Relaxed point defects in Pb2MgSe3 (Pnma)

Each is one defect in a periodic cell, named by the atoms that it adds and removes. Nearby atoms may have rearranged, and its site needn't be the most stable one. Unless it was free, the lattice is the bulk crystal's, which may come from another functional.

One interstitial Pb atom (Mg12Pb25Se36, charge +1, atomic moments summing to 0.5 μB), loosely relaxed in r2SCAN+rVV10:
73
Lattice="12.2466 0 0 0 12.665 0 0 0 12.883" pbc="T T T"
Pb 7.964 1.114 0.059
Pb 8.073 5.263 0.069
Pb 7.955 9.445 0.051
Se 1.531 5.317 0.603
Se 1.449 1.102 0.656
Se 1.462 9.491 0.664
Se 5.43 5.272 1.544
Se 5.411 1.066 1.583
Se 5.408 9.478 1.572
Pb 0.102 3.202 2.101
Pb 0.097 7.375 2.097
Pb 0.114 11.626 2.115
Se 8.621 3.189 2.385
Se 8.623 7.382 2.379
Se 8.701 11.611 2.351
Mg 3.06 1.077 2.612
Mg 3.096 5.275 2.605
Mg 3.071 9.486 2.621
Mg 9.242 1.058 3.685
Mg 9.194 5.291 3.719
Mg 9.253 9.502 3.68
Pb 6.184 11.598 3.824
Se 2.508 3.186 3.917
Se 2.519 7.377 3.92
Se 2.552 11.618 3.918
Pb 6.137 3.258 4.068
Pb 6.135 7.256 4.055
Se 11.614 1.184 4.605
Se 11.611 9.423 4.652
Se 11.514 5.295 4.765
Se 7.458 1.136 5.494
Se 7.458 9.37 5.466
Se 7.529 5.265 5.641
Pb 2.033 1.019 6.303
Pb 1.838 5.233 6.254
Pb 1.977 9.44 6.293
Pb 10.807 11.665 6.307
Pb 10.311 3.189 6.48
Pb 10.304 7.404 6.501
Se 4.482 3.182 7.103
Se 4.517 7.435 7.123
Se 4.537 11.658 7.135
Pb 7.809 11.561 7.229
Se 0.588 3.124 7.971
Se 0.593 7.389 7.993
Se 0.734 11.584 8.165
Pb 5.897 5.297 8.516
Se 9.666 1.039 8.845
Pb 5.782 1.179 8.777
Se 9.625 5.275 8.8
Pb 5.808 9.393 8.862
Se 9.671 9.503 8.862
Mg 2.865 3.195 9.07
Mg 2.884 7.356 9.068
Mg 3.035 11.605 9.153
Mg 9.05 3.16 10.108
Mg 9.056 7.383 10.126
Mg 9.106 11.612 10.224
Se 3.416 1.103 10.444
Se 3.51 5.275 10.372
Se 3.408 9.453 10.457
Pb 12.009 5.268 10.628
Pb 12.065 1.046 10.661
Pb 12.081 9.485 10.668
Se 6.724 3.187 11.181
Se 6.717 7.381 11.153
Se 6.717 11.624 11.183
Se 10.63 3.176 12.108
Se 10.651 7.349 12.113
Se 10.725 11.595 12.142
Pb 4.151 3.206 12.685
Pb 4.1 7.313 12.693
Pb 4.212 11.598 12.74

Se in place of one Mg atom (Mg11Pb24Se37, charge +2), loosely relaxed in r2SCAN+rVV10:
72
Lattice="12.2466 0 0 0 12.665 0 0 0 12.883" pbc="T T T"
Pb 8.258 1.049 0.071
Pb 8.022 5.298 0.144
Pb 8.044 9.483 0.136
Se 1.468 5.261 0.736
Se 1.471 9.568 0.736
Se 1.613 1.072 0.86
Se 5.47 5.253 1.633
Se 5.481 9.502 1.624
Se 5.458 1.029 1.666
Pb 0.122 7.405 2.173
Pb 0.015 3.305 2.328
Pb 0.009 11.504 2.321
Se 8.7 3.154 2.475
Se 8.677 7.386 2.464
Se 8.708 11.612 2.476
Se 3.151 1.041 2.637
Mg 3.136 5.311 2.64
Mg 3.15 9.473 2.626
Mg 9.249 1.054 3.797
Mg 9.234 5.287 3.777
Mg 9.245 9.482 3.78
Se 2.458 3.266 4.038
Se 2.565 7.403 3.968
Se 2.519 11.551 4.018
Pb 6.272 3.153 4.343
Pb 6.267 7.373 4.279
Pb 6.282 11.574 4.359
Se 11.598 5.277 4.749
Se 11.614 9.528 4.743
Se 11.596 1.061 4.812
Se 7.635 1.037 5.761
Se 7.641 5.275 5.756
Se 7.663 9.45 5.768
Pb 1.894 5.319 6.305
Pb 1.908 9.408 6.318
Pb 1.877 1.061 6.361
Pb 10.352 3.174 6.547
Pb 10.367 11.613 6.546
Pb 10.309 7.398 6.618
Se 4.599 3.191 7.153
Se 4.595 7.405 7.169
Se 4.609 11.609 7.159
Se 0.655 11.585 8.04
Se 0.648 3.181 8.053
Se 0.68 7.388 8.054
Pb 5.94 1.071 8.644
Pb 5.981 5.288 8.601
Pb 5.975 9.511 8.624
Se 9.67 1.055 8.854
Se 9.724 5.302 8.895
Se 9.739 9.469 8.897
Mg 2.974 3.171 9.106
Mg 2.996 7.379 9.144
Mg 2.971 11.599 9.101
Mg 9.159 3.184 10.19
Mg 9.116 7.388 10.219
Mg 9.158 11.588 10.179
Pb 12.088 1.042 10.442
Se 3.477 1.052 10.42
Se 3.547 5.259 10.441
Se 3.533 9.507 10.438
Pb 12.121 5.282 10.776
Pb 12.126 9.479 10.783
Se 6.848 3.129 11.264
Se 6.789 7.389 11.262
Se 6.85 11.644 11.252
Se 10.799 3.07 12.149
Se 10.705 7.373 12.207
Se 10.776 11.672 12.157
Pb 4.307 3.253 12.655
Pb 4.315 11.503 12.654
Pb 4.287 7.38 12.767

Se in place of one Mg atom (Mg11Pb24Se37, charge -2), loosely relaxed in r2SCAN+rVV10:
72
Lattice="12.2466 0 0 0 12.665 0 0 0 12.883" pbc="T T T"
Pb 8 1.058 0.009
Pb 7.907 5.207 0.092
Pb 8.037 9.522 0.115
Pb 3.97 2.87 0.258
Se 1.536 0.971 0.584
Se 1.557 5.195 0.714
Se 1.514 9.421 0.763
Se 5.668 0.911 1.538
Se 5.482 5.308 1.64
Se 5.476 9.457 1.613
Pb 12.172 3.034 1.777
Pb 0.212 7.301 2.258
Pb 0.306 11.604 2.292
Se 8.818 3.184 2.445
Se 8.757 7.39 2.437
Se 8.714 11.58 2.427
Mg 3.137 5.058 2.738
Mg 3.167 9.393 2.692
Se 3.664 2.366 3.205
Mg 9.254 1.029 3.732
Mg 9.308 5.295 3.784
Mg 9.281 9.5 3.764
Se 2.636 7.265 3.975
Se 2.632 11.503 3.98
Se 1.725 3.426 4.202
Pb 6.331 7.378 4.207
Pb 6.224 11.607 4.164
Pb 6.381 3.205 4.351
Se 11.594 9.451 4.802
Se 11.531 0.95 4.852
Se 11.561 5.335 4.965
Se 7.638 0.979 5.698
Se 7.622 9.521 5.689
Se 7.735 5.409 5.786
Pb 1.96 1.055 6.156
Pb 1.964 9.644 6.17
Pb 1.926 5.396 6.467
Pb 10.416 3.115 6.603
Pb 10.298 7.401 6.623
Pb 10.305 11.584 6.583
Se 4.618 3.184 7.109
Se 4.621 11.616 7.148
Se 4.632 7.423 7.16
Se 0.697 11.646 7.95
Se 0.696 3.122 8.077
Se 0.599 7.442 8.181
Pb 5.981 1.063 8.62
Pb 5.935 5.316 8.651
Pb 5.969 9.526 8.653
Se 9.644 1 8.878
Se 9.681 5.256 8.906
Se 9.659 9.475 8.962
Mg 3.02 3.146 9.114
Mg 2.971 7.44 9.094
Mg 2.969 11.607 9.089
Mg 9.04 3.116 10.141
Mg 9.118 11.602 10.243
Mg 9.131 7.353 10.254
Se 3.573 1.034 10.403
Se 3.515 5.296 10.381
Se 3.547 9.52 10.426
Pb 12.164 5.313 10.52
Pb 12.097 9.463 10.725
Pb 12.214 0.947 10.82
Se 6.748 3.163 11.203
Se 6.775 7.382 11.217
Se 6.763 11.573 11.214
Se 10.779 3.157 11.989
Se 10.79 7.337 12.164
Se 10.719 11.533 12.204
Pb 4.238 7.289 12.757
Pb 4.185 11.63 12.853

Se in place of one Mg atom (Mg11Pb24Se37, charge -4), loosely relaxed in r2SCAN+rVV10:
72
Lattice="12.2466 0 0 0 12.665 0 0 0 12.883" pbc="T T T"
Pb 8.023 5.277 0.14
Pb 8.068 9.498 0.134
Se 1.656 1.049 0.73
Se 1.473 5.288 0.7
Se 1.473 9.472 0.709
Se 5.726 1.076 1.123
Se 5.393 5.228 1.581
Se 5.402 9.538 1.568
Pb 0.159 3.107 2.133
Pb 0.096 7.384 2.181
Pb 0.182 11.643 2.166
Se 8.74 3.163 2.42
Se 8.681 11.613 2.411
Se 8.589 7.391 2.469
Mg 3.092 5.276 2.663
Mg 3.108 9.467 2.659
Mg 9.294 1.043 3.724
Mg 9.155 5.261 3.782
Mg 9.121 9.529 3.79
Se 4.377 1.082 3.854
Se 2.52 7.373 3.958
Se 2.185 3.483 4.146
Se 2.25 11.291 4.137
Pb 6.196 3.097 4.349
Pb 6.209 7.383 4.411
Pb 6.131 11.633 4.351
Se 11.597 1.036 4.811
Se 11.427 9.415 4.815
Se 11.447 5.365 4.864
Se 7.719 1.015 5.735
Pb 2.564 1.08 5.853
Se 7.709 5.446 5.854
Se 7.698 9.318 5.876
Pb 1.727 5.307 6.28
Pb 1.718 9.47 6.268
Pb 10.476 3.088 6.569
Pb 10.063 7.377 6.606
Pb 10.447 11.663 6.567
Se 4.562 7.397 7.139
Se 4.71 3.204 7.151
Se 4.7 11.605 7.167
Se 0.605 3.267 8.203
Se 0.493 7.386 8.25
Se 0.601 11.508 8.188
Pb 6.106 1.069 8.632
Pb 5.994 9.45 8.643
Pb 5.985 5.352 8.66
Se 9.693 1.052 8.921
Se 9.621 5.293 8.944
Mg 2.977 3.168 9.013
Mg 2.886 7.395 9.044
Se 9.628 9.487 8.96
Mg 2.964 11.608 9.024
Mg 9.167 3.157 10.2
Mg 9.181 11.623 10.216
Se 3.585 1.059 10.3
Se 3.507 5.286 10.349
Mg 9.094 7.388 10.264
Se 3.509 9.492 10.357
Pb 12.134 5.322 10.528
Pb 12.134 9.448 10.547
Pb 0.031 1.051 10.967
Se 6.795 3.259 11.096
Se 6.804 11.525 11.1
Se 6.745 7.391 11.271
Se 10.789 3.214 12.138
Se 10.625 7.374 12.242
Se 10.792 11.54 12.16
Pb 8.105 1.057 12.727
Pb 4.179 3.049 12.748
Pb 4.197 7.405 12.743
Pb 4.22 11.744 12.742

Se in place of one Mg atom (Mg11Pb24Se37, charge +1, atomic moments summing to 0.6 μB), loosely relaxed in r2SCAN+rVV10:
72
Lattice="12.2466 0 0 0 12.665 0 0 0 12.883" pbc="T T T"
Pb 8.103 1.065 0.047
Pb 8.061 5.305 0.144
Pb 8.022 9.477 0.136
Se 1.483 9.538 0.698
Se 1.516 5.286 0.76
Se 1.35 1.069 0.88
Se 5.674 1.103 1.543
Se 5.498 5.294 1.643
Se 5.464 9.524 1.668
Pb 12.074 11.445 2.112
Pb 0.143 7.395 2.165
Se 3.051 0.586 2.451
Se 8.751 3.193 2.46
Pb 0.162 3.32 2.485
Se 8.681 7.402 2.471
Se 8.721 11.608 2.478
Mg 3.112 9.476 2.635
Mg 3.167 5.311 2.688
Mg 9.262 1.077 3.772
Mg 9.259 5.304 3.789
Mg 9.237 9.485 3.803
Se 2.559 7.415 3.988
Se 2.299 11.517 4.005
Se 2.571 3.278 4.091
Pb 6.288 3.153 4.237
Pb 6.269 7.381 4.294
Pb 6.285 11.619 4.325
Se 11.593 1.082 4.814
Se 11.599 5.307 4.821
Se 11.585 9.503 4.789
Se 7.646 1.062 5.734
Se 7.634 5.273 5.743
Se 7.624 9.507 5.754
Pb 1.914 1.08 6.31
Pb 2 5.201 6.265
Pb 1.861 9.337 6.371
Pb 10.35 3.182 6.562
Pb 10.33 7.38 6.622
Pb 10.381 11.611 6.554
Se 4.596 11.649 7.148
Se 4.604 3.222 7.179
Se 4.589 7.429 7.16
Se 0.676 3.163 8.042
Se 0.66 7.39 8.084
Se 0.659 11.604 8.057
Pb 5.936 1.083 8.644
Pb 5.968 5.315 8.638
Pb 5.949 9.536 8.626
Se 9.671 1.062 8.881
Se 9.738 5.299 8.918
Se 9.713 9.48 8.896
Mg 2.984 3.18 9.144
Mg 2.986 7.382 9.135
Mg 2.978 11.62 9.113
Mg 9.188 3.185 10.227
Mg 9.113 7.392 10.219
Mg 9.151 11.593 10.181
Se 3.535 9.514 10.431
Pb 12.106 1.042 10.479
Se 3.496 1.062 10.453
Se 3.556 5.29 10.454
Pb 12.143 9.439 10.689
Pb 12.134 5.288 10.796
Se 6.833 3.207 11.212
Se 6.837 11.616 11.204
Se 6.789 7.407 11.271
Se 10.807 11.607 12.11
Se 10.845 3.11 12.161
Se 10.699 7.385 12.21
Pb 4.369 11.586 12.741
Pb 4.36 3.189 12.774
Pb 4.256 7.373 12.758

Se in place of one Mg atom (Mg11Pb24Se37, charge -1, atomic moments summing to 0.7 μB), relaxed in r2SCAN+rVV10:
72
Lattice="12.2466 0 0 0 12.665 0 0 0 12.883" pbc="T T T"
Pb 8.023 1.039 0.017
Pb 4.119 2.945 0.115
Pb 7.907 5.245 0.094
Pb 8.033 9.51 0.123
Se 1.593 1.036 0.655
Se 1.515 5.224 0.687
Se 1.522 9.442 0.757
Se 5.661 0.921 1.517
Se 5.458 5.309 1.646
Se 5.478 9.458 1.626
Pb 12.179 3.08 1.783
Pb 0.181 7.327 2.235
Pb 0.324 11.636 2.293
Se 8.721 11.579 2.435
Se 8.75 3.158 2.45
Se 8.744 7.376 2.459
Mg 3.096 5.114 2.683
Mg 3.161 9.401 2.698
Se 3.634 2.278 3.13
Mg 9.271 1.018 3.747
Mg 9.288 5.271 3.784
Mg 9.285 9.495 3.773
Se 2.605 7.28 3.979
Se 2.639 11.507 4
Se 1.818 3.421 4.19
Pb 6.305 7.375 4.198
Pb 6.241 11.594 4.169
Pb 6.366 3.137 4.291
Se 11.602 9.458 4.829
Se 11.551 0.971 4.854
Se 11.556 5.308 4.936
Se 7.628 1.017 5.703
Se 7.632 5.278 5.727
Se 7.617 9.504 5.693
Pb 1.954 1.047 6.22
Pb 2.008 9.652 6.174
Pb 1.909 5.42 6.481
Pb 10.402 3.117 6.603
Pb 10.348 7.415 6.608
Pb 10.359 11.57 6.599
Se 4.583 3.169 7.115
Se 4.614 7.407 7.155
Se 4.623 11.616 7.158
Se 0.709 11.636 7.985
Se 0.679 3.126 8.082
Se 0.6 7.423 8.169
Pb 5.97 1.072 8.623
Pb 5.917 5.295 8.648
Pb 5.977 9.515 8.642
Se 9.695 1.003 8.91
Se 9.659 5.254 8.897
Se 9.677 9.473 8.95
Mg 2.999 3.144 9.121
Mg 2.975 7.438 9.104
Mg 2.989 11.604 9.112
Mg 9.053 3.124 10.15
Mg 9.115 7.355 10.237
Mg 9.131 11.59 10.246
Se 3.579 1.039 10.419
Se 3.501 5.291 10.392
Se 3.555 9.512 10.433
Pb 12.14 5.314 10.539
Pb 12.1 9.454 10.747
Pb 12.188 0.962 10.801
Se 6.759 3.167 11.21
Se 6.765 7.382 11.225
Se 6.776 11.562 11.216
Se 10.773 3.146 12.032
Se 10.755 7.335 12.168
Se 10.745 11.538 12.212
Pb 4.223 7.342 12.746
Pb 4.201 11.626 12.849

Se in place of one Mg atom (Mg11Pb24Se37, charge -3, atomic moments summing to 0.6 μB), loosely relaxed in r2SCAN+rVV10:
72
Lattice="12.2466 0 0 0 12.665 0 0 0 12.883" pbc="T T T"
Pb 8.042 5.296 0.112
Pb 8.045 9.526 0.152
Se 1.639 1.072 0.701
Se 1.492 5.327 0.702
Se 1.48 9.502 0.703
Se 5.744 1.158 1.244
Se 5.428 5.272 1.588
Se 5.407 9.547 1.615
Pb 0.143 11.683 2.071
Pb 0.231 3.138 2.179
Pb 0.108 7.409 2.187
Se 8.711 3.125 2.403
Se 8.722 11.571 2.436
Se 8.632 7.375 2.479
Mg 3.123 5.369 2.653
Mg 3.095 9.484 2.666
Mg 9.304 1.027 3.731
Se 4.109 0.683 3.78
Mg 9.161 5.221 3.763
Mg 9.2 9.494 3.818
Se 2.51 7.416 3.991
Se 2.343 3.485 4.097
Se 2.211 11.323 4.149
Pb 6.149 2.961 4.169
Pb 6.235 7.311 4.344
Pb 6.232 11.523 4.394
Se 11.612 1.079 4.807
Se 11.472 5.337 4.816
Se 11.513 9.438 4.868
Se 7.662 1.001 5.691
Se 7.554 5.182 5.712
Pb 2.473 1.189 5.947
Se 7.721 9.217 5.872
Pb 1.76 5.299 6.26
Pb 1.819 9.492 6.392
Pb 10.446 3.115 6.563
Pb 10.163 7.399 6.579
Pb 10.497 11.686 6.583
Se 4.639 3.146 7.122
Se 4.574 7.396 7.151
Se 4.671 11.59 7.172
Se 0.601 3.267 8.17
Se 0.518 7.416 8.199
Se 0.634 11.56 8.204
Pb 6.066 1.069 8.63
Pb 5.951 5.32 8.651
Pb 5.98 9.46 8.666
Se 9.664 1.069 8.908
Se 9.597 5.32 8.906
Se 9.644 9.51 8.928
Mg 2.958 3.164 9.041
Mg 2.903 7.389 9.066
Mg 2.99 11.624 9.08
Mg 9.156 3.184 10.185
Mg 9.091 7.418 10.239
Mg 9.141 11.637 10.203
Se 3.594 1.072 10.352
Se 3.506 5.281 10.364
Se 3.507 9.492 10.386
Pb 12.088 5.331 10.551
Pb 12.12 9.475 10.565
Pb -0.001 1.084 10.935
Se 6.791 3.251 11.111
Se 6.743 7.383 11.242
Se 6.788 11.554 11.16
Se 10.767 3.244 12.142
Se 10.774 11.562 12.139
Se 10.631 7.389 12.219
Pb 4.212 7.441 12.734
Pb 8.107 1.108 12.778
Pb 4.193 3.108 12.778
Pb 4.227 11.804 12.828

Se in place of one Pb atom (Mg12Pb23Se37, charge +2), loosely relaxed in r2SCAN+rVV10:
72
Lattice="12.2466 0 0 0 12.665 0 0 0 12.883" pbc="T T T"
Pb 8.023 1.062 0.058
Pb 8.045 5.264 0.116
Pb 8.04 9.537 0.105
Se 1.663 1.058 0.617
Se 1.56 5.294 0.725
Se 1.561 9.495 0.725
Se 5.534 1.049 1.64
Se 5.492 5.308 1.631
Se 5.494 9.464 1.631
Pb 0.248 3.144 2.134
Pb 0.25 11.628 2.148
Pb 0.154 7.386 2.19
Se 8.752 3.194 2.385
Se 8.665 7.384 2.424
Se 8.757 11.58 2.382
Mg 3.202 1.052 2.674
Mg 3.163 5.281 2.713
Mg 3.165 9.492 2.713
Mg 9.299 1.054 3.677
Mg 9.233 5.303 3.749
Mg 9.238 9.471 3.743
Se 2.655 3.153 4.006
Se 2.566 7.388 4.005
Se 2.657 11.62 4.01
Pb 6.381 3.114 4.122
Pb 6.386 11.624 4.121
Pb 6.272 7.369 4.344
Se 11.583 1.059 4.789
Se 11.563 5.265 4.779
Se 11.566 9.513 4.778
Se 7.705 1.041 5.658
Se 7.63 5.221 5.726
Se 7.634 9.515 5.72
Pb 1.791 1.053 6.284
Pb 1.748 5.325 6.279
Pb 1.753 9.441 6.279
Pb 10.236 3.148 6.522
Pb 10.254 11.644 6.515
Pb 10.256 7.401 6.552
Se 4.689 7.406 7.224
Se 4.753 2.88 7.359
Se 4.782 11.913 7.37
Se 0.617 3.165 8.048
Se 0.606 7.384 8.053
Se 0.623 11.597 8.05
Se 5.44 1.078 8.764
Pb 6.051 5.368 8.838
Pb 6.055 9.439 8.849
Se 9.702 1.051 8.862
Se 9.662 5.277 8.891
Se 9.665 9.488 8.891
Mg 2.865 3.252 9.131
Mg 2.956 7.387 9.074
Mg 2.88 11.525 9.119
Mg 9.089 3.148 10.166
Mg 9.129 7.385 10.213
Mg 9.083 11.622 10.161
Se 3.586 1.056 10.417
Se 3.54 5.293 10.421
Se 3.54 9.484 10.422
Pb 12.023 1.039 10.637
Pb 12.06 5.269 10.711
Pb 12.057 9.488 10.715
Se 6.754 3.149 11.203
Se 6.747 7.39 11.152
Se 6.751 11.637 11.204
Se 10.717 3.13 12.142
Se 10.703 11.607 12.146
Se 10.709 7.37 12.194
Pb 4.304 3.246 12.84
Pb 4.19 7.388 12.769
Pb 4.292 11.521 12.844

Se in place of one Pb atom (Mg12Pb23Se37, charge +1, atomic moments summing to 0.7 μB), loosely relaxed in r2SCAN+rVV10:
72
Lattice="12.2466 0 0 0 12.665 0 0 0 12.883" pbc="T T T"
Pb 7.987 1.063 0.067
Pb 8.025 5.236 0.095
Pb 8.027 9.556 0.084
Se 1.566 5.279 0.72
Se 1.566 9.508 0.721
Se 1.513 1.062 0.794
Se 5.483 1.052 1.63
Se 5.485 5.301 1.604
Se 5.491 9.467 1.605
Pb 0.215 3.186 2.241
Pb 0.187 7.389 2.169
Pb 0.216 11.59 2.244
Se 8.757 3.201 2.381
Se 8.694 7.384 2.423
Se 8.762 11.574 2.377
Mg 3.172 1.054 2.723
Mg 3.175 5.278 2.698
Mg 3.178 9.493 2.697
Mg 9.317 1.054 3.654
Mg 9.253 9.472 3.746
Mg 9.252 5.302 3.752
Se 2.654 3.179 4.04
Se 2.581 7.387 3.994
Se 2.658 11.594 4.039
Pb 6.383 3.119 4.142
Pb 6.383 11.623 4.14
Pb 6.301 7.368 4.271
Se 11.597 1.058 4.784
Se 11.571 5.292 4.816
Se 11.571 9.486 4.813
Se 7.73 1.04 5.619
Se 7.636 5.236 5.715
Se 7.637 9.504 5.708
Pb 1.819 1.048 6.304
Pb 1.776 5.325 6.314
Pb 1.774 9.437 6.31
Pb 10.28 3.152 6.549
Pb 10.29 11.641 6.544
Pb 10.25 7.4 6.574
Se 4.684 7.409 7.208
Se 4.757 2.878 7.274
Se 4.776 11.926 7.286
Se 0.643 3.17 8.043
Se 0.647 11.589 8.047
Se 0.605 7.383 8.083
Se 5.638 1.082 8.546
Pb 6.032 5.352 8.799
Pb 6.033 9.461 8.808
Se 9.722 1.05 8.852
Se 9.667 5.266 8.9
Se 9.667 9.498 8.9
Mg 2.94 3.13 9.13
Mg 2.968 7.388 9.077
Mg 2.947 11.645 9.126
Mg 9.086 3.129 10.172
Mg 9.14 7.383 10.214
Mg 9.087 11.64 10.171
Se 3.535 5.259 10.378
Se 3.535 9.517 10.381
Se 3.169 1.055 10.593
Pb 12.075 1.041 10.676
Pb 12.074 5.245 10.72
Pb 12.073 9.503 10.718
Se 6.751 7.391 11.12
Se 6.749 3.152 11.214
Se 6.752 11.633 11.215
Se 10.705 3.138 12.158
Se 10.734 7.368 12.179
Se 10.705 11.597 12.158
Pb 4.222 7.387 12.749
Pb 4.231 3.197 12.776
Pb 4.235 11.573 12.778

Mg in place of one Se atom (Mg13Pb24Se35, charge +2), relaxed in r2SCAN+rVV10:
72
Lattice="12.2466 0 0 0 12.665 0 0 0 12.883" pbc="T T T"
Pb 8 5.36 0.138
Pb 8.028 9.43 0.129
Pb 7.841 1.044 0.221
Se 1.555 9.586 0.744
Se 1.523 5.252 0.76
Se 5.325 1.033 1.698
Se 5.508 5.328 1.666
Se 5.519 9.416 1.661
Pb 0.144 7.415 2.116
Mg 2.835 1.048 2.459
Pb 0.137 3.197 2.476
Se 8.732 3.164 2.457
Se 8.703 7.377 2.477
Pb 0.177 11.614 2.511
Se 8.738 11.605 2.46
Mg 3.156 5.287 2.684
Mg 3.173 9.496 2.682
Mg 9.31 1.058 3.766
Mg 9.263 5.28 3.793
Mg 9.273 9.481 3.783
Se 2.637 3.134 3.951
Se 2.578 7.397 3.972
Se 2.67 11.64 3.979
Pb 6.267 11.538 4.132
Pb 6.255 3.192 4.152
Pb 6.315 7.368 4.378
Se 11.605 1.061 4.833
Se 11.61 5.302 4.812
Se 11.613 9.478 4.823
Se 7.522 1.028 5.61
Se 7.655 5.208 5.774
Se 7.674 9.511 5.769
Pb 2.048 1.046 6.259
Pb 1.996 5.333 6.282
Pb 2.018 9.426 6.288
Pb 10.339 3.287 6.587
Pb 10.371 7.406 6.643
Pb 10.357 11.518 6.583
Se 4.639 7.406 7.19
Se 4.511 3.148 7.289
Se 4.519 11.672 7.305
Se 0.713 3.218 7.964
Se 0.72 7.387 8.035
Se 0.714 11.546 7.959
Pb 6.231 1.083 8.278
Pb 5.974 5.251 8.669
Pb 5.973 9.557 8.661
Se 9.354 1.066 8.751
Se 9.75 5.229 9.004
Se 9.751 9.543 8.997
Mg 3.012 7.382 9.136
Mg 2.931 3.075 9.298
Mg 2.929 11.678 9.298
Pb 12.027 1.06 9.765
Mg 9.141 7.392 10.228
Mg 9.209 3.102 10.331
Mg 9.197 11.678 10.295
Se 3.55 5.272 10.465
Se 3.566 9.486 10.46
Pb 12.218 5.316 10.747
Pb 12.208 9.482 10.774
Se 2.713 1.034 10.948
Se 6.815 3.158 11.24
Se 6.827 11.609 11.245
Se 6.785 7.39 11.255
Se 11.122 2.951 12.061
Se 11.046 11.818 12.081
Se 10.752 7.396 12.208
Mg 0.602 1.013 12.826
Pb 4.375 3.309 12.796
Pb 4.149 7.388 12.752
Pb 4.369 11.437 12.793

Mg in place of one Se atom (Mg13Pb24Se35, charge +4), relaxed in r2SCAN+rVV10:
72
Lattice="12.2466 0 0 0 12.665 0 0 0 12.883" pbc="T T T"
Pb 8.173 1.206 0.076
Pb 8.023 5.315 0.119
Pb 8.128 9.41 0.131
Se 1.41 5.287 0.789
Se 1.545 9.66 0.877
Se 5.579 1.121 1.641
Se 5.456 5.337 1.667
Se 5.595 9.444 1.73
Pb 0.088 7.408 2.26
Se 8.804 11.61 2.438
Se 8.698 3.215 2.456
Pb 0.021 3.375 2.47
Se 8.677 7.398 2.476
Mg 3.115 5.348 2.678
Mg 3.257 9.58 2.732
Pb 0.042 11.525 2.672
Mg 3.56 1.082 3.06
Mg 9.283 1.085 3.723
Mg 9.253 5.318 3.795
Mg 9.255 9.492 3.793
Se 2.555 3.178 3.929
Se 2.546 7.464 3.974
Se 2.61 11.684 4.034
Pb 6.337 3.269 4.218
Pb 6.39 11.548 4.183
Pb 6.275 7.386 4.316
Se 11.662 5.258 4.647
Se 11.646 9.587 4.718
Se 11.576 1.113 4.847
Se 7.605 1.095 5.65
Se 7.663 5.295 5.789
Se 7.65 9.474 5.775
Pb 2.085 5.31 6.331
Pb 1.882 1.154 6.362
Pb 1.978 9.449 6.356
Pb 10.391 11.665 6.541
Pb 10.333 3.219 6.576
Pb 10.213 7.332 6.636
Se 4.623 11.672 7.163
Se 4.457 3.118 7.334
Se 4.511 7.428 7.251
Se 0.666 3.293 8.04
Se 0.64 7.354 7.953
Se 0.633 11.624 8.077
Pb 6.256 1.081 8.293
Pb 5.945 9.566 8.633
Pb 5.835 5.286 8.749
Se 9.471 1.107 8.764
Se 9.543 9.459 8.818
Se 9.683 5.331 8.872
Mg 3.021 11.75 9.075
Mg 2.89 7.424 9.22
Mg 2.896 3.044 9.363
Pb 11.985 1.282 10.249
Mg 9.025 3.232 10.163
Mg 8.976 7.366 10.21
Mg 9.321 11.64 10.191
Pb 11.955 9.208 10.296
Se 3.444 5.282 10.519
Se 3.299 9.631 10.498
Pb 12.047 5.284 10.798
Se 2.837 0.867 10.947
Se 6.975 11.656 11.167
Se 6.715 3.146 11.25
Se 6.686 7.439 11.279
Mg 1.514 11.323 11.839
Se 11.17 11.66 11.977
Se 10.651 3.156 12.133
Se 10.618 7.414 12.163
Pb 4.298 3.309 12.84
Pb 4.196 7.429 12.811
Pb 4.719 11.57 12.838

Mg in place of one Se atom (Mg13Pb24Se35, charge -2), relaxed in r2SCAN+rVV10:
72
Lattice="12.2466 0 0 0 12.665 0 0 0 12.883" pbc="T T T"
Pb 7.824 5.214 0.082
Pb 8.278 9.273 0.06
Se 1.479 5.378 0.716
Se 1.506 9.486 0.716
Se 1.274 1.065 0.836
Pb 5.302 1.803 1.219
Mg 6.291 11.775 1.237
Se 5.545 9.412 1.743
Se 5.543 5.536 1.795
Pb 0.151 7.431 2.227
Pb 0.039 11.527 2.224
Pb 0.093 3.327 2.266
Se 8.759 3.225 2.439
Se 8.706 11.656 2.375
Se 8.79 7.441 2.474
Mg 3.172 5.212 2.576
Mg 3.173 9.541 2.631
Mg 3.071 1.091 2.74
Mg 9.189 1.087 3.729
Mg 9.243 5.312 3.769
Mg 9.18 9.581 3.766
Se 2.593 7.386 3.927
Pb 6.183 3.097 4.044
Se 2.482 3.23 4.026
Se 2.489 11.6 3.976
Pb 6.284 7.401 4.213
Pb 6.087 11.761 4.541
Se 11.521 1.073 4.791
Se 11.57 5.309 4.835
Se 11.509 9.528 4.827
Se 7.628 1.146 5.737
Se 7.761 5.403 5.794
Se 7.674 9.6 5.779
Pb 1.821 9.462 6.248
Pb 1.784 1.062 6.345
Pb 1.887 5.333 6.291
Pb 10.303 3.244 6.549
Pb 10.122 7.4 6.559
Pb 10.238 11.587 6.598
Se 4.627 7.498 7.094
Se 4.627 3.219 7.189
Se 4.612 11.7 7.167
Se 0.642 7.41 7.998
Se 0.624 11.603 8.047
Se 0.662 3.204 8.083
Pb 5.976 5.359 8.569
Pb 5.986 1.168 8.679
Pb 5.942 9.55 8.655
Se 9.7 1.039 8.941
Se 9.833 5.316 8.871
Se 9.678 9.525 8.946
Mg 2.967 7.449 9.031
Mg 2.939 11.607 9.084
Mg 2.995 3.301 9.157
Mg 9.175 3.222 10.177
Mg 9.139 7.359 10.173
Se 3.487 1.1 10.301
Mg 9.074 11.637 10.316
Se 3.565 5.412 10.404
Se 3.548 9.52 10.383
Pb 12.113 1.054 10.698
Pb 12.223 5.337 10.708
Pb 12.147 9.467 10.665
Se 6.795 3.314 10.992
Se 6.804 7.426 11.212
Se 6.779 11.552 11.398
Se 10.855 3.256 12.095
Se 10.838 11.522 12.137
Se 10.718 7.411 12.166
Pb 7.999 1.306 12.738
Pb 4.188 7.367 12.713
Pb 3.491 12.187 12.696
